Relaxed structures from a DFT study of S substituting for Al at the coincidence interface of RuAl(110) with Ta-terminated WC-type TaN(0001)

They can include metastable forms and reference structures, such as a clean host or a free molecule. Learned potentials proposed many of the starting structures, and made any amorphous part.

A periodic cell (Al71N60Ru72STa80), relaxed in r2SCAN with the first 64 atoms held:
284
Lattice="5.9655 8.4365 0 -11.931 8.4365 0 0.6049 -0.4314 24.0188" pbc="T T T"
Ru -0.198 3.877 0.05
Ru 2.674 3.873 0.046
Ru -9.371 7.977 0.029
Ru 2.785 8.096 0.05
Ru 5.657 8.091 0.046
Ru -6.388 12.195 0.029
Ru -3.021 3.96 0.136
Ru -6.536 7.944 0.085
Ru -0.039 8.178 0.136
Ru -3.553 12.163 0.085
Al -7.869 5.762 0.229
Al -4.887 9.981 0.229
Al 1.196 1.733 0.281
Al -4.742 5.963 0.293
Al 4.179 5.951 0.281
Al -1.648 6.105 0.28
Al -1.759 10.181 0.293
Al 1.334 10.323 0.28
Al -1.744 1.773 0.514
Al 1.239 5.992 0.514
Al -7.832 10.123 0.498
Al -4.849 14.341 0.498
N -7.121 5.087 20.329
N -4.138 9.305 20.329
N 0.288 2.91 20.411
N 2.993 4.179 20.408
N -2.124 4.574 20.388
N 0.577 5.854 20.417
N -4.454 6.329 20.361
N -9.497 6.762 20.38
N 3.271 7.128 20.411
N -1.829 7.568 20.38
N -6.803 8.029 20.374
N 5.976 8.397 20.408
N 0.858 8.792 20.388
N -9.223 9.69 20.395
N 3.56 10.072 20.417
N -1.472 10.547 20.361
N -6.514 10.981 20.38
N 1.154 11.786 20.38
N -3.82 12.247 20.374
N -6.24 13.908 20.395
Ta -5.48 4.962 21.841
Ta -7.744 6.663 21.811
Ta -5.074 7.925 21.828
Ta -2.498 9.18 21.841
Ta -4.761 10.881 21.811
Ta -2.091 12.143 21.828
Ta -0.699 1.495 21.908
Ta 2.005 2.802 21.868
Ta -3.192 3.158 21.86
Ta -0.463 4.375 21.855
Ta 2.284 5.713 21.908
Ta -2.798 6.119 21.855
Ta 4.987 7.02 21.868
Ta -0.21 7.376 21.86
Ta -10.173 8.265 21.854
Ta 2.52 8.593 21.855
Ta -7.499 9.578 21.879
Ta 0.185 10.337 21.855
Ta -7.19 12.484 21.854
Ta -4.517 13.796 21.879
Ru -2.602 7.623 24.012
Ru 0.381 11.841 24.012
Al -4.741 3.883 2.295
Ru -6.281 5.935 2.285
Ru -3.245 5.975 2.323
Al -10.755 8.017 2.339
Al -4.777 8.025 2.276
Al -1.761 8.101 2.296
Ru -6.265 10.117 2.338
Ru -3.301 10.152 2.283
Ru -0.261 10.193 2.321
Al -7.774 12.237 2.337
Al -1.793 12.243 2.275
Ru -3.281 14.336 2.337
Ru -0.245 1.74 2.412
Al -1.723 3.864 2.394
Al 1.209 3.881 2.358
Ru -0.291 5.991 2.387
Ru 2.737 5.96 2.411
Al -7.813 8.031 2.37
Al 1.259 8.083 2.394
Al 4.192 8.099 2.359
Ru -9.309 10.163 2.392
Ru 2.693 10.21 2.387
Al -4.835 12.25 2.366
Ru -6.326 14.382 2.392
Al -4.769 5.948 4.445
Ru -9.261 8.047 4.446
Ru -6.252 8.04 4.429
Ru -3.278 8.057 4.428
Al -1.784 10.166 4.431
Ru -6.282 12.263 4.441
Ru -3.273 12.256 4.416
Ru -0.291 12.279 4.42
Al 1.19 1.742 4.542
Al -1.779 1.751 4.516
Ru 2.688 3.846 4.463
Ru -3.27 3.859 4.46
Ru -0.29 3.863 4.484
Al -7.754 5.935 4.451
Al -1.786 5.968 4.507
Al 1.204 5.968 4.514
Al 4.173 5.96 4.538
Ru -0.291 8.074 4.459
Ru 2.693 8.082 4.483
Ru 5.673 8.065 4.464
Al -7.757 10.15 4.463
Al -4.771 10.152 4.452
Al 1.198 10.187 4.505
Al -4.771 14.369 4.465
Al -7.747 8.049 6.522
Al -4.774 12.261 6.491
Al -1.792 12.262 6.531
Ru -0.302 1.758 6.625
Al -4.772 3.84 6.554
Al -1.794 3.865 6.612
Al 1.195 3.859 6.577
Ru -6.283 5.95 6.568
Ru -3.282 5.964 6.603
Ru -0.289 5.967 6.628
Ru 2.683 5.972 6.62
Al -4.779 8.042 6.575
Al -1.793 8.048 6.574
Al -10.724 8.074 6.56
Al 1.193 8.077 6.608
Al 4.177 8.078 6.572
Ru -6.272 10.138 6.57
Ru -3.281 10.134 6.555
Ru -9.222 10.179 6.588
Ru -0.306 10.159 6.59
Ru 2.693 10.19 6.631
Al -7.743 12.288 6.554
Ru -6.241 14.398 6.584
Ru -3.279 14.375 6.57
Al -4.849 5.861 8.599
Ru -9.177 8.06 8.644
Al -1.863 10.133 8.639
Al -4.786 10.199 8.599
Ru -6.214 12.283 8.635
Ru -3.338 12.272 8.629
Al 1.262 1.759 8.665
Ru -0.275 3.882 8.743
Ru 2.698 3.879 8.671
Al -7.766 5.917 8.683
Al -1.802 5.934 8.749
Al 4.241 5.979 8.664
Ru -0.336 8.057 8.746
Ru 2.712 8.096 8.731
Ru 5.675 8.103 8.669
Al -7.727 10.192 8.687
Ru -0.313 12.218 8.679
Al -4.753 14.425 8.687
Al -1.767 1.783 8.768
Ru -3.307 3.844 8.759
Al 1.22 5.997 8.757
Ru -6.246 8.037 8.831
Ru -3.357 8.004 8.837
Al 1.183 10.143 8.75
Al -10.707 8.113 10.532
Al -1.881 12.233 10.516
Al -7.702 12.32 10.532
S -4.818 8.161 10.559
Al 1.213 8.094 10.75
Al -4.768 12.263 10.747
Al -4.877 3.662 10.791
Al -1.8 3.908 10.762
Al 1.352 3.995 10.77
Al -1.786 7.856 10.825
Al -7.856 8.046 10.8
Al 4.317 8.223 10.77
Ru -0.047 1.875 10.919
Ru -3.633 5.925 10.906
Ru 2.941 6.082 10.917
Ru -0.59 10.081 10.924
Ru -6.427 5.82 11.023
Ru -0.187 5.935 11.041
Ru -3.424 10.022 10.986
Ru -9.142 10.216 10.984
Ru -6.261 10.163 10.989
Ru 2.753 10.171 11.042
Ru -6.167 14.418 10.99
Ru -3.314 14.407 10.976
Ta -5.062 7.914 13.002
Ta -2.128 12.117 13.142
Ta -0.802 1.465 13.214
Ta 1.918 2.693 13.211
Ta -3.088 3.26 13.212
Ta -0.41 4.419 13.209
Ta -5.357 4.959 13.226
Ta 2.178 5.684 13.211
Ta -2.677 6.205 13.186
Ta -7.793 6.582 13.185
Ta 4.9 6.91 13.208
Ta -0.095 7.476 13.22
Ta -10.251 8.253 13.151
Ta 2.574 8.639 13.21
Ta -2.358 9.185 13.222
Ta -7.545 9.56 13.177
Ta 0.304 10.425 13.205
Ta -4.8 10.833 13.204
Ta -7.266 12.468 13.151
Ta -4.568 13.777 13.176
N -7.106 5.076 14.645
N -4.417 6.354 14.618
N -6.817 8.013 14.6
N -4.131 9.283 14.623
N -9.251 9.666 14.645
N -6.546 10.938 14.636
N -3.851 12.231 14.643
N -6.274 13.886 14.648
N -3.565 15.155 14.636
N 0.261 2.879 14.685
N -4.736 3.385 14.71
N 2.963 4.167 14.654
N -2.068 4.625 14.692
N 0.559 5.866 14.688
N 3.244 7.098 14.684
N -1.752 7.603 14.699
N 5.947 8.385 14.654
N 0.917 8.84 14.698
N 3.54 10.085 14.687
N -1.429 10.555 14.653
Ta -5.142 7.879 16.031
Ta -0.706 1.499 16.101
Ta 1.982 2.773 16.088
Ta -3.071 3.215 16.102
Ta -0.4 4.459 16.102
Ta -5.442 4.925 16.08
Ta 2.277 5.718 16.1
Ta -2.762 6.182 16.081
Ta -7.832 6.607 16.058
Ta 4.964 6.992 16.088
Ta -0.088 7.431 16.103
Ta -10.241 8.263 16.062
Ta 2.584 8.677 16.103
Ta -2.461 9.14 16.079
Ta -7.544 9.543 16.062
Ta 0.222 10.399 16.093
Ta -4.852 10.823 16.062
Ta -2.16 12.096 16.053
Ta -7.26 12.482 16.063
Ta -4.563 13.763 16.07
N 0.295 2.909 17.542
N 2.987 4.183 17.533
N -2.085 4.612 17.535
N -7.14 5.06 17.501
N 0.597 5.865 17.544
N -4.456 6.33 17.505
N 3.278 7.127 17.543
N -1.781 7.577 17.527
N -6.835 8.016 17.495
N 5.97 8.402 17.533
N 0.899 8.829 17.539
N -4.158 9.276 17.495
N -9.235 9.675 17.52
N 3.58 10.085 17.544
N -1.474 10.547 17.512
N -6.551 10.954 17.509
N 1.203 11.796 17.53
N -3.854 12.235 17.505
N -6.253 13.893 17.521
N -3.567 15.173 17.509
Ta -7.83 6.616 18.936
Ta -5.144 7.88 18.934
Ta -4.848 10.832 18.938
Ta -2.161 12.099 18.941
Ta -0.701 1.505 18.997
Ta 1.993 2.78 18.976
Ta -3.089 3.194 18.977
Ta -0.406 4.459 18.983
Ta -5.451 4.919 18.951
Ta 2.282 5.723 18.997
Ta -2.781 6.162 18.962
Ta 4.975 6.999 18.976
Ta -0.107 7.412 18.977
Ta -10.227 8.282 18.963
Ta 2.577 8.677 18.983
Ta -2.469 9.136 18.951
Ta -7.533 9.56 18.965
Ta 0.203 10.38 18.966
Ta -7.245 12.5 18.964
Ta -4.551 13.779 18.967

A periodic cell (Al71N60Ru72STa80), relaxed in r2SCAN with the first 64 atoms held:
284
Lattice="5.9655 8.4365 0 -11.931 8.4365 0 0.6049 -0.4314 24.0188" pbc="T T T"
Ru -0.198 3.877 0.05
Ru 2.674 3.873 0.046
Ru -9.371 7.977 0.029
Ru 2.785 8.096 0.05
Ru 5.657 8.091 0.046
Ru -6.388 12.195 0.029
Ru -3.021 3.96 0.136
Ru -6.536 7.944 0.085
Ru -0.039 8.178 0.136
Ru -3.553 12.163 0.085
Al -7.869 5.762 0.229
Al -4.887 9.981 0.229
Al 1.196 1.733 0.281
Al -4.742 5.963 0.293
Al 4.179 5.951 0.281
Al -1.648 6.105 0.28
Al -1.759 10.181 0.293
Al 1.334 10.323 0.28
Al -1.744 1.773 0.514
Al 1.239 5.992 0.514
Al -7.832 10.123 0.498
Al -4.849 14.341 0.498
N -7.121 5.087 20.329
N -4.138 9.305 20.329
N 0.288 2.91 20.411
N 2.993 4.179 20.408
N -2.124 4.574 20.388
N 0.577 5.854 20.417
N -4.454 6.329 20.361
N -9.497 6.762 20.38
N 3.271 7.128 20.411
N -1.829 7.568 20.38
N -6.803 8.029 20.374
N 5.976 8.397 20.408
N 0.858 8.792 20.388
N -9.223 9.69 20.395
N 3.56 10.072 20.417
N -1.472 10.547 20.361
N -6.514 10.981 20.38
N 1.154 11.786 20.38
N -3.82 12.247 20.374
N -6.24 13.908 20.395
Ta -5.48 4.962 21.841
Ta -7.744 6.663 21.811
Ta -5.074 7.925 21.828
Ta -2.498 9.18 21.841
Ta -4.761 10.881 21.811
Ta -2.091 12.143 21.828
Ta -0.699 1.495 21.908
Ta 2.005 2.802 21.868
Ta -3.192 3.158 21.86
Ta -0.463 4.375 21.855
Ta 2.284 5.713 21.908
Ta -2.798 6.119 21.855
Ta 4.987 7.02 21.868
Ta -0.21 7.376 21.86
Ta -10.173 8.265 21.854
Ta 2.52 8.593 21.855
Ta -7.499 9.578 21.879
Ta 0.185 10.337 21.855
Ta -7.19 12.484 21.854
Ta -4.517 13.796 21.879
Ru -2.602 7.623 24.012
Ru 0.381 11.841 24.012
Al -4.733 3.883 2.289
Ru -6.277 5.935 2.284
Ru -3.237 5.974 2.32
Al -10.75 8.019 2.34
Al -4.77 8.025 2.271
Al -1.75 8.101 2.29
Ru -6.259 10.12 2.336
Ru -3.293 10.153 2.283
Ru -0.253 10.192 2.321
Al -7.767 12.237 2.339
Al -1.788 12.243 2.271
Ru -3.275 14.338 2.337
Ru -0.239 1.739 2.412
Al -1.713 3.862 2.393
Al 1.216 3.88 2.363
Ru -0.283 5.989 2.388
Ru 2.744 5.958 2.411
Al -7.813 8.034 2.368
Al 1.272 8.08 2.394
Al 4.202 8.098 2.364
Ru -9.304 10.165 2.393
Ru 2.7 10.207 2.387
Al -4.827 12.251 2.366
Ru -6.32 14.384 2.393
Al -7.738 5.937 4.448
Al -4.756 5.945 4.434
Ru -9.254 8.049 4.449
Ru -6.242 8.04 4.415
Ru -3.259 8.055 4.412
Al -4.755 10.155 4.448
Al -1.774 10.165 4.432
Ru -6.267 12.27 4.443
Ru -3.258 12.262 4.416
Ru -0.276 12.273 4.413
Al -1.766 1.745 4.514
Al 1.202 1.741 4.544
Ru 2.704 3.842 4.467
Ru -3.259 3.853 4.455
Ru -0.278 3.858 4.488
Al -1.771 5.961 4.505
Al 1.22 5.963 4.518
Al 4.183 5.96 4.54
Ru -0.275 8.071 4.455
Ru 2.709 8.078 4.491
Ru 5.689 8.062 4.476
Al -7.739 10.152 4.462
Al 1.213 10.18 4.506
Al -4.757 14.372 4.467
Al -4.751 8.043 6.526
Al -7.738 8.051 6.506
Al -4.754 12.276 6.494
Al -1.77 12.267 6.528
Ru -0.289 1.731 6.629
Al -4.752 3.826 6.556
Al -1.772 3.847 6.61
Al 1.217 3.851 6.572
Ru -6.249 5.933 6.553
Ru -3.268 5.936 6.59
Ru -0.272 5.956 6.63
Ru 2.705 5.972 6.629
Al -1.767 8.044 6.551
Al -10.704 8.076 6.599
Al 1.21 8.07 6.611
Al 4.211 8.074 6.6
Ru -9.194 10.164 6.587
Ru -6.239 10.158 6.564
Ru -3.267 10.152 6.552
Ru -0.288 10.158 6.587
Ru 2.712 10.175 6.631
Al -7.722 12.292 6.56
Ru -6.226 14.417 6.592
Ru -3.251 14.395 6.569
Al 1.28 1.827 8.602
Al -4.819 5.916 8.643
Ru -6.304 8.048 8.623
Al -1.836 10.135 8.644
Ru -6.188 12.273 8.642
Ru -3.311 12.262 8.624
Al -4.726 14.354 8.631
Ru -0.249 3.87 8.738
Ru 2.725 3.889 8.68
Al -7.744 5.913 8.667
Al 4.281 5.985 8.672
Ru -3.261 8.005 8.666
Ru -0.299 8.05 8.748
Ru 2.756 8.087 8.737
Al -4.76 10.126 8.671
Al 1.203 10.134 8.746
Al -7.707 10.198 8.681
Ru -0.284 12.224 8.673
Al -1.736 1.764 8.768
Ru -3.28 3.824 8.754
Al -1.781 5.917 8.751
Al 1.238 5.995 8.767
Ru -9.224 8.064 8.797
Ru 5.791 8.101 8.855
Al -4.804 8.013 10.51
Al -1.852 12.24 10.516
Al -7.677 12.324 10.538
S -10.606 8.147 10.557
Al 1.231 8.074 10.747
Al -4.728 12.3 10.75
Al -4.878 3.651 10.787
Al -1.737 3.842 10.753
Al 1.341 3.982 10.768
Al -1.887 7.868 10.786
Al -7.582 8.062 10.779
Al 4.237 8.213 10.823
Ru 0.031 1.787 10.913
Ru -3.537 5.832 10.927
Ru 2.964 6.048 10.918
Ru -0.561 10.06 10.926
Ru -6.363 5.847 10.978
Ru -0.209 5.942 11.048
Ru -3.383 10.082 10.983
Ru -9.119 10.175 10.98
Ru -6.24 10.224 10.978
Ru 2.76 10.176 11.046
Ru -6.113 14.494 11.012
Ru -3.274 14.464 10.972
Ta -10.281 8.23 13.011
Ta -5.127 7.894 13.145
Ta -2.141 12.115 13.147
Ta -0.828 1.47 13.198
Ta 1.924 2.695 13.212
Ta -3.1 3.275 13.212
Ta -0.413 4.424 13.208
Ta -5.366 4.971 13.221
Ta 2.165 5.682 13.21
Ta -2.691 6.229 13.208
Ta -7.799 6.588 13.178
Ta 4.872 6.904 13.223
Ta -0.113 7.487 13.213
Ta 2.551 8.645 13.217
Ta -2.381 9.189 13.219
Ta -7.548 9.56 13.175
Ta 0.289 10.445 13.209
Ta -4.805 10.806 13.178
Ta -7.266 12.472 13.151
Ta -4.563 13.755 13.195
N 2.953 4.164 14.649
N -7.117 5.08 14.647
N -6.847 8.013 14.631
N 5.937 8.381 14.616
N -4.133 9.295 14.647
N -9.27 9.658 14.627
N -6.556 10.935 14.634
N -3.859 12.229 14.646
N -3.587 15.165 14.613
N 0.256 2.878 14.67
N -4.741 3.391 14.712
N -2.074 4.63 14.691
N 0.548 5.869 14.685
N -4.423 6.342 14.654
N 3.232 7.099 14.687
N -1.758 7.608 14.711
N 0.904 8.847 14.699
N 3.531 10.088 14.685
N -1.44 10.558 14.655
N -6.278 13.881 14.65
Ta -10.25 8.264 16.04
Ta -0.712 1.499 16.089
Ta 1.972 2.77 16.081
Ta -3.076 3.216 16.102
Ta -0.405 4.46 16.099
Ta -5.45 4.927 16.086
Ta 2.27 5.717 16.1
Ta -2.767 6.183 16.093
Ta -7.846 6.61 16.058
Ta 4.956 6.992 16.085
Ta -0.094 7.434 16.104
Ta -5.149 7.88 16.053
Ta 2.577 8.679 16.104
Ta -2.467 9.144 16.086
Ta -7.557 9.543 16.063
Ta 0.215 10.402 16.095
Ta -4.86 10.825 16.064
Ta -2.166 12.1 16.055
Ta -7.267 12.48 16.062
Ta -4.572 13.764 16.068
N 0.29 2.908 17.538
N 2.981 4.183 17.531
N -2.087 4.612 17.537
N -7.147 5.062 17.502
N 0.593 5.866 17.543
N -4.462 6.33 17.514
N 3.272 7.127 17.542
N -1.784 7.579 17.532
N -6.844 8.017 17.502
N 5.966 8.403 17.523
N 0.895 8.831 17.539
N -4.163 9.279 17.503
N -9.243 9.673 17.513
N 3.577 10.085 17.541
N -1.479 10.548 17.515
N -6.557 10.955 17.509
N 1.199 11.798 17.531
N -3.86 12.235 17.505
N -6.259 13.894 17.521
N -3.575 15.177 17.502
Ta -7.835 6.616 18.937
Ta -5.148 7.881 18.941
Ta -4.851 10.834 18.939
Ta -2.164 12.1 18.942
Ta -0.703 1.504 18.993
Ta 1.99 2.78 18.973
Ta -3.09 3.194 18.977
Ta -0.407 4.458 18.982
Ta -5.454 4.919 18.953
Ta 2.279 5.723 18.996
Ta -2.782 6.162 18.966
Ta 4.973 6.999 18.974
Ta -0.108 7.412 18.978
Ta -10.231 8.282 18.957
Ta 2.576 8.677 18.983
Ta -2.471 9.137 18.953
Ta -7.538 9.561 18.965
Ta 0.201 10.381 18.967
Ta -7.248 12.5 18.963
Ta -4.554 13.78 18.966

A periodic cell (Al71N60Ru72STa80), relaxed in r2SCAN with the first 64 atoms held:
284
Lattice="5.9655 8.4365 0 -11.931 8.4365 0 0.6049 -0.4314 24.0188" pbc="T T T"
Ru -0.198 3.877 0.05
Ru 2.674 3.873 0.046
Ru -9.371 7.977 0.029
Ru 2.785 8.096 0.05
Ru 5.657 8.091 0.046
Ru -6.388 12.195 0.029
Ru -3.021 3.96 0.136
Ru -6.536 7.944 0.085
Ru -0.039 8.178 0.136
Ru -3.553 12.163 0.085
Al -7.869 5.762 0.229
Al -4.887 9.981 0.229
Al 1.196 1.733 0.281
Al -4.742 5.963 0.293
Al 4.179 5.951 0.281
Al -1.648 6.105 0.28
Al -1.759 10.181 0.293
Al 1.334 10.323 0.28
Al -1.744 1.773 0.514
Al 1.239 5.992 0.514
Al -7.832 10.123 0.498
Al -4.849 14.341 0.498
N -7.121 5.087 20.329
N -4.138 9.305 20.329
N 0.288 2.91 20.411
N 2.993 4.179 20.408
N -2.124 4.574 20.388
N 0.577 5.854 20.417
N -4.454 6.329 20.361
N -9.497 6.762 20.38
N 3.271 7.128 20.411
N -1.829 7.568 20.38
N -6.803 8.029 20.374
N 5.976 8.397 20.408
N 0.858 8.792 20.388
N -9.223 9.69 20.395
N 3.56 10.072 20.417
N -1.472 10.547 20.361
N -6.514 10.981 20.38
N 1.154 11.786 20.38
N -3.82 12.247 20.374
N -6.24 13.908 20.395
Ta -5.48 4.962 21.841
Ta -7.744 6.663 21.811
Ta -5.074 7.925 21.828
Ta -2.498 9.18 21.841
Ta -4.761 10.881 21.811
Ta -2.091 12.143 21.828
Ta -0.699 1.495 21.908
Ta 2.005 2.802 21.868
Ta -3.192 3.158 21.86
Ta -0.463 4.375 21.855
Ta 2.284 5.713 21.908
Ta -2.798 6.119 21.855
Ta 4.987 7.02 21.868
Ta -0.21 7.376 21.86
Ta -10.173 8.265 21.854
Ta 2.52 8.593 21.855
Ta -7.499 9.578 21.879
Ta 0.185 10.337 21.855
Ta -7.19 12.484 21.854
Ta -4.517 13.796 21.879
Ru -2.602 7.623 24.012
Ru 0.381 11.841 24.012
Al -4.744 3.88 2.289
Ru -6.286 5.931 2.28
Ru -3.245 5.972 2.319
Al -10.757 8.014 2.336
Al -4.782 8.021 2.272
Al -1.759 8.099 2.288
Ru -6.267 10.113 2.336
Ru -3.303 10.149 2.282
Ru -0.263 10.191 2.32
Al -7.777 12.233 2.335
Al -1.797 12.239 2.272
Ru -3.283 14.331 2.334
Ru -0.249 1.735 2.408
Al -1.724 3.86 2.388
Al 1.206 3.876 2.356
Ru -0.292 5.987 2.385
Ru 2.733 5.953 2.409
Al -7.82 8.027 2.363
Al 1.258 8.079 2.389
Al 4.185 8.093 2.352
Ru -9.312 10.16 2.389
Ru 2.69 10.205 2.383
Al -4.84 12.245 2.362
Ru -6.33 14.377 2.388
Ru -3.275 3.85 4.45
Al -7.756 5.927 4.445
Al -4.77 5.943 4.427
Ru -9.265 8.038 4.439
Ru -6.263 8.033 4.419
Ru -3.275 8.052 4.41
Al -4.773 10.144 4.448
Al -1.789 10.162 4.436
Ru -6.287 12.253 4.438
Ru -3.281 12.252 4.413
Ru -0.293 12.271 4.413
Al -1.788 1.741 4.507
Al 1.179 1.73 4.53
Ru 2.682 3.833 4.46
Ru -0.298 3.854 4.478
Al 4.161 5.946 4.535
Al -1.788 5.959 4.502
Al 1.199 5.958 4.512
Ru -0.294 8.068 4.452
Ru 2.684 8.07 4.479
Ru 5.66 8.053 4.451
Al -7.76 10.142 4.463
Al 1.193 10.177 4.502
Al -4.784 14.361 4.454
Al -4.77 3.83 6.548
Ru -6.266 5.94 6.548
Al -7.765 8.036 6.526
Al -4.777 8.039 6.528
Al -1.788 8.045 6.549
Al -10.749 8.055 6.533
Al -4.789 12.253 6.503
Al -1.796 12.257 6.522
Ru -3.299 14.37 6.546
Ru -0.32 1.737 6.611
Al -1.799 3.848 6.603
Al 1.183 3.834 6.563
Ru -3.29 5.94 6.587
Ru 2.669 5.948 6.623
Ru -0.295 5.953 6.625
Al 1.184 8.064 6.604
Al 4.161 8.057 6.56
Ru -6.265 10.127 6.566
Ru -3.291 10.144 6.556
Ru -9.243 10.15 6.573
Ru -0.306 10.159 6.591
Ru 2.685 10.173 6.624
Al -7.75 12.268 6.554
Ru -6.259 14.381 6.576
Al 1.237 1.718 8.639
Al -7.775 5.838 8.573
Al -4.841 5.93 8.64
Al -1.86 10.14 8.646
Al -7.746 10.233 8.615
Ru -3.345 12.253 8.636
Ru -3.313 3.833 8.746
Ru 2.669 3.847 8.673
Ru -0.272 3.858 8.726
Al -1.805 5.916 8.744
Al 4.226 5.94 8.663
Ru -9.214 8.024 8.704
Ru -3.299 8.007 8.663
Ru -0.333 8.053 8.746
Ru 2.708 8.076 8.724
Ru 5.656 8.074 8.651
Al -4.792 10.121 8.671
Ru -0.296 12.229 8.672
Ru -6.23 12.263 8.659
Al -4.775 14.391 8.663
Al -1.773 1.769 8.758
Al 1.203 5.988 8.763
Ru -6.379 8.051 8.764
Al 1.185 10.131 8.75
S -7.853 7.936 10.532
Al -1.845 12.279 10.519
Al -10.853 8.04 10.581
Al -4.757 8.037 10.556
Al -7.775 12.225 10.566
Al -1.769 3.856 10.74
Al 1.214 8.075 10.74
Al -4.75 12.262 10.75
Al -4.896 3.654 10.79
Al 1.318 3.992 10.765
Al -1.901 7.869 10.784
Al 4.28 8.194 10.757
Ru -0.001 1.86 10.921
Ru -3.582 5.825 10.941
Ru 2.933 6.037 10.907
Ru -0.578 10.075 10.927
Ru -0.247 5.946 11.037
Ru -6.427 6.012 10.967
Ru -9.099 9.914 10.952
Ru -3.384 10.087 10.989
Ru -6.247 10.212 11.003
Ru 2.765 10.162 11.039
Ru -6.18 14.345 10.986
Ru -3.284 14.487 10.95
Ta -0.796 1.477 13.207
Ta 1.963 2.686 13.187
Ta -3.093 3.272 13.207
Ta -0.399 4.418 13.202
Ta -5.356 4.989 13.216
Ta 2.193 5.679 13.213
Ta -2.673 6.224 13.211
Ta -7.783 6.616 13.189
Ta 4.911 6.912 13.205
Ta -0.101 7.482 13.208
Ta -5.072 7.895 13.174
Ta -10.255 8.252 13.18
Ta 2.576 8.645 13.203
Ta -2.362 9.194 13.225
Ta -7.528 9.545 13.167
Ta 0.298 10.45 13.203
Ta -4.795 10.814 13.185
Ta -2.136 12.138 13.152
Ta -7.242 12.47 13.17
Ta -4.555 13.783 13.178
N -7.107 5.098 14.641
N -6.817 8.016 14.649
N -9.249 9.666 14.645
N -6.544 10.934 14.637
N -3.848 12.239 14.643
N -6.268 13.888 14.649
N -3.566 15.162 14.648
N 0.276 2.88 14.668
N -4.734 3.4 14.702
N 2.974 4.17 14.652
N -2.061 4.63 14.687
N 0.564 5.869 14.68
N -4.406 6.34 14.66
N 3.251 7.102 14.678
N -1.744 7.611 14.71
N 5.95 8.393 14.656
N 0.919 8.852 14.688
N -4.114 9.305 14.658
N 3.543 10.092 14.679
N -1.428 10.568 14.651
Ta -0.702 1.505 16.096
Ta 1.986 2.776 16.08
Ta -3.067 3.219 16.098
Ta -0.392 4.461 16.097
Ta -5.439 4.93 16.084
Ta 2.282 5.721 16.098
Ta -2.754 6.184 16.095
Ta -7.832 6.614 16.067
Ta 4.966 6.996 16.088
Ta -0.082 7.436 16.1
Ta -5.135 7.884 16.063
Ta -10.239 8.268 16.07
Ta 2.587 8.682 16.098
Ta -2.453 9.148 16.088
Ta -7.541 9.547 16.07
Ta 0.226 10.406 16.091
Ta -4.847 10.829 16.068
Ta -2.157 12.106 16.055
Ta -7.256 12.483 16.067
Ta -4.561 13.767 16.073
N 0.298 2.911 17.538
N -4.759 3.363 17.529
N 2.988 4.186 17.532
N -2.079 4.613 17.536
N -7.138 5.064 17.504
N 0.601 5.868 17.541
N -4.452 6.33 17.516
N -9.532 6.739 17.514
N 3.279 7.13 17.54
N -1.774 7.58 17.531
N -6.835 8.02 17.508
N 5.97 8.406 17.534
N 0.902 8.834 17.535
N -4.153 9.282 17.507
N -9.233 9.68 17.521
N 3.582 10.088 17.541
N -1.47 10.551 17.514
N -6.549 10.956 17.512
N -3.852 12.238 17.507
N -6.252 13.897 17.523
Ta -7.83 6.617 18.941
Ta -5.142 7.882 18.945
Ta -4.846 10.835 18.941
Ta -2.16 12.101 18.943
Ta -0.7 1.507 18.995
Ta 1.993 2.782 18.975
Ta -3.087 3.195 18.976
Ta -0.403 4.46 18.981
Ta -5.449 4.92 18.954
Ta 2.283 5.724 18.996
Ta -2.777 6.162 18.967
Ta 4.976 7.001 18.976
Ta -0.103 7.413 18.977
Ta -10.227 8.284 18.966
Ta 2.579 8.679 18.982
Ta -2.466 9.138 18.954
Ta -7.533 9.563 18.969
Ta 0.205 10.382 18.965
Ta -7.244 12.502 18.965
Ta -4.55 13.781 18.969
